Relaxed point defects in Rb5CuLi4Zn3Mg2TeS9 (Imm2)

Each is one defect in a periodic cell, named by the atoms that it adds and removes. Nearby atoms may have rearranged, and its site needn't be the most stable one. Unless it was free, the lattice is the bulk crystal's, which may come from another functional.

P in place of one S atom (Cu3Li12Mg6PRb15S26Te3Zn9, charge -1), loosely relaxed in r2SCAN+rVV10:
75
Lattice="0 12.1088 0 -10.1416 6.0544 6.8454 10.1416 6.0544 6.8454" pbc="T T T"
S -2.023 2.022 2.025
S 2.026 2.025 2.019
S -2.005 6.053 2.039
S 2.011 6.055 2.033
S -2.023 10.084 2.026
S 2.027 10.086 2.019
Cu 0.003 10.087 3.245
Cu 0.003 14.124 3.245
Cu 0.004 6.048 3.276
Zn -2.042 4.032 3.371
Zn 2.042 4.034 3.367
Zn -2.041 8.072 3.37
Zn 2.042 8.075 3.366
Zn -2.045 12.108 3.353
Zn 2.044 12.11 3.35
Li -3.961 6.052 3.464
Li 3.96 6.055 3.463
Li -3.977 10.088 3.456
Li 3.976 10.09 3.453
Li -3.977 14.126 3.455
Li 3.975 14.129 3.453
S -3.972 8.073 4.771
S 3.971 8.077 4.769
S -3.984 12.107 4.76
S 3.985 12.11 4.755
S -3.973 16.14 4.772
S 3.971 16.143 4.771
Te -0.003 8.072 5.021
Te -0.009 12.11 4.978
Te -0.003 16.135 5.024
Rb -6.091 10.09 6.879
Rb 6.09 10.092 6.879
Rb -6.091 14.125 6.878
Rb 6.091 14.126 6.877
Rb -6.105 18.164 6.868
Rb 6.103 18.164 6.869
Rb -2.167 10.104 7.022
Rb 2.169 10.101 7.026
Rb -2.166 14.113 7.019
Rb 2.165 14.109 7.022
Rb -2.158 18.164 7.025
Rb 2.157 18.161 7.027
P -0.001 12.108 8.889
S -4.096 8.073 8.988
S 0 8.052 9.043
S 4.098 8.07 8.986
S -4.147 12.109 8.991
S 4.151 12.109 8.988
S -4.095 16.145 8.988
S 4.098 16.141 8.987
S 0 16.163 9.043
Zn 0 10.211 10.226
Zn -0.002 14.005 10.229
Mg -4.078 10.095 10.346
Mg 4.078 10.095 10.343
Li -1.982 12.107 10.306
Li 1.979 12.108 10.308
Mg -4.078 14.122 10.346
Mg 4.08 14.119 10.346
Li -1.972 16.127 10.346
Li 1.972 16.125 10.344
Mg -4.069 18.163 10.335
Zn 0 18.161 10.314
Mg 4.07 18.161 10.335
Li -1.973 20.2 10.345
Li 1.972 20.198 10.343
S -2.033 14.139 11.668
S 2.033 14.138 11.666
S -2.004 18.163 11.653
S 2.003 18.163 11.651
S -2.032 22.188 11.668
S 2.03 22.187 11.665
Rb 0 12.109 13.641
Rb 0.001 16.129 13.675
Rb 0 20.196 13.674

P in place of one S atom (Cu3Li12Mg6PRb15S26Te3Zn9, charge +1), relaxed in r2SCAN+rVV10:
75
Lattice="0 12.1088 0 -10.1416 6.0544 6.8454 10.1416 6.0544 6.8454" pbc="T T T"
Rb -0.012 4.03 0.049
Rb 0.006 12.119 0.039
Rb 0.055 8.032 0.054
S -2.047 6.018 2.017
S -2.023 10.051 1.987
S -1.973 1.971 2.064
S 2.046 2.092 2.074
S 1.991 6.112 2.078
S 1.977 10.191 2.069
Cu -0.053 6.054 3.281
Cu -0.054 10.104 3.295
Cu 0.022 14.107 3.322
Zn -2.02 4.009 3.373
Zn 2.093 4.097 3.398
Li -4.003 6.01 3.444
Zn -2.07 8.028 3.351
Zn 1.995 8.156 3.378
Li -3.979 10.021 3.425
Zn -2.024 12.058 3.379
Zn 2.047 12.204 3.417
Li 3.927 6.158 3.505
Li 3.922 10.217 3.466
Li -3.94 14.066 3.471
Li 4.024 14.206 3.457
S -4.016 8.016 4.744
S 3.905 8.181 4.8
S -3.965 12.038 4.757
S 4.014 12.207 4.787
S -3.96 16.108 4.751
S 4.12 16.224 4.755
Te -0.048 8.079 5.02
Te 0.038 16.159 5.03
Te 0.009 12.111 5.092
Rb -6.144 10.086 6.874
Rb -2.262 10.101 6.907
Rb 6.083 10.12 6.92
Rb -6.112 14.132 6.879
Rb 6.036 14.068 6.942
Rb -6.093 18.173 6.898
Rb 6.092 18.211 6.905
Rb 2.206 10.036 6.952
Rb -2.23 14.179 6.971
Rb 2.221 14.174 6.951
Rb -2.188 18.141 6.968
Rb 2.223 18.127 6.962
S -4.26 12.298 8.936
S 0.166 19.95 8.94
S 4.145 7.983 8.982
S -4.041 8.161 8.961
S 3.973 12.04 9.007
S 4.078 16.061 8.978
S -4.129 16.27 8.98
S -0.03 15.981 9.085
P -0.416 11.734 9.385
Zn 0.495 9.742 10.133
Li -1.878 20.228 10.116
Mg -4.061 10.237 10.163
Li -2.384 12.537 10.236
Mg 4.123 10.004 10.321
Li 1.976 16.034 10.33
Li -2.025 16.201 10.331
Mg 4.115 18.057 10.335
Mg -4.055 18.266 10.346
Li 2.145 19.961 10.342
Mg 4.03 14.059 10.359
Mg -4.229 14.318 10.354
Zn 0.056 18.031 10.351
Li 1.944 12.009 10.491
Zn -0.087 13.996 10.459
S -1.617 10.545 11.031
S -1.953 18.308 11.614
S 1.966 14.053 11.703
S -2.148 14.256 11.718
S 2.034 18.035 11.667
S 2.118 22.021 11.709
